Relaxed structures: In0.0625Al0.5Ga0.4375As/InP on InP(001)

Each layer is strained to the substrate's lattice, and an alloy is one quasirandom cell.

A superlattice of the two layers (Al12As24Ga10In26P24), relaxed in r2SCAN:
96
Lattice="8.3226 0 0 0 8.3226 0 0 0 34.1315" pbc="T T T"
In 0.001 0 0.703
Ga 0 4.163 0.703
Ga 4.161 4.163 0.717
Al 4.161 8.32 0.709
As 2.079 4.161 2.088
As 6.244 4.159 2.085
As 2.178 0 2.16
As 6.148 0.002 2.153
Al 2.096 2.093 3.467
Al 6.227 2.091 3.472
Al 2.096 6.229 3.465
Ga 6.227 6.228 3.467
As 0.001 2.078 4.809
As 4.161 2.09 4.84
As 0.001 6.245 4.813
As 4.16 6.233 4.843
Al 0 0 6.185
Al 4.161 -0.001 6.19
Ga -0.001 4.163 6.176
Al 4.161 4.163 6.178
As 2.079 0 7.55
As 6.243 0 7.545
As 2.093 4.159 7.526
As 6.23 4.161 7.522
Al 2.094 2.097 8.898
Ga 6.23 2.098 8.899
Ga 2.094 6.223 8.898
Ga 6.23 6.224 8.898
As 0.002 2.173 10.213
As 0 6.155 10.219
As 4.161 2.08 10.288
As 4.162 6.242 10.292
In 0.001 0.003 11.674
Al 4.163 0 11.667
Ga 4.162 4.162 11.658
Ga 8.322 4.163 11.657
As 2.081 4.161 13.038
As 6.241 4.158 13.035
As 2.184 0.001 13.123
As 6.143 0.003 13.119
Al 2.099 2.099 14.43
Al 6.224 2.097 14.434
Al 2.098 6.225 14.424
Ga 6.223 6.222 14.426
As 0 2.085 15.74
As 0.002 6.239 15.744
As 4.161 2.105 15.783
As 4.157 6.219 15.786
In 4.162 0.001 17.345
In 8.321 0.001 17.333
In 8.321 4.161 17.341
In 4.162 4.161 17.387
P 2.077 0 18.813
P 6.245 0.001 18.814
P 2.068 4.161 18.83
P 6.254 4.161 18.831
In 2.076 2.077 20.295
In 6.245 2.077 20.296
In 2.076 6.246 20.295
In 6.245 6.246 20.295
P -0.001 2.079 21.769
P 4.161 2.08 21.763
P -0.001 6.244 21.768
P 4.161 6.243 21.762
In 0 0 23.238
In 4.161 0 23.236
In -0.001 4.161 23.238
In 4.161 4.161 23.236
P 2.079 0 24.705
P 6.242 0 24.705
P 2.08 4.161 24.71
P 6.242 4.161 24.71
In 2.078 2.077 26.179
In 6.245 2.077 26.179
In 2.078 6.245 26.179
In 6.245 6.245 26.179
P 4.161 2.069 27.643
P 4.161 6.253 27.643
P 0 2.076 27.657
P 0 6.247 27.658
In 0 0 29.141
In 4.161 0 29.132
In 0 4.161 29.122
In 4.161 4.161 29.087
P 2.084 0 30.617
P 6.239 0 30.616
P 2.101 4.161 30.568
P 6.222 4.161 30.568
In 2.105 2.104 32.063
In 6.219 2.103 32.062
In 2.104 6.219 32.062
In 6.219 6.219 32.063
P 0 2.187 33.497
P 0.001 6.137 33.496
P 4.163 2.081 33.591
P 4.161 6.241 33.589
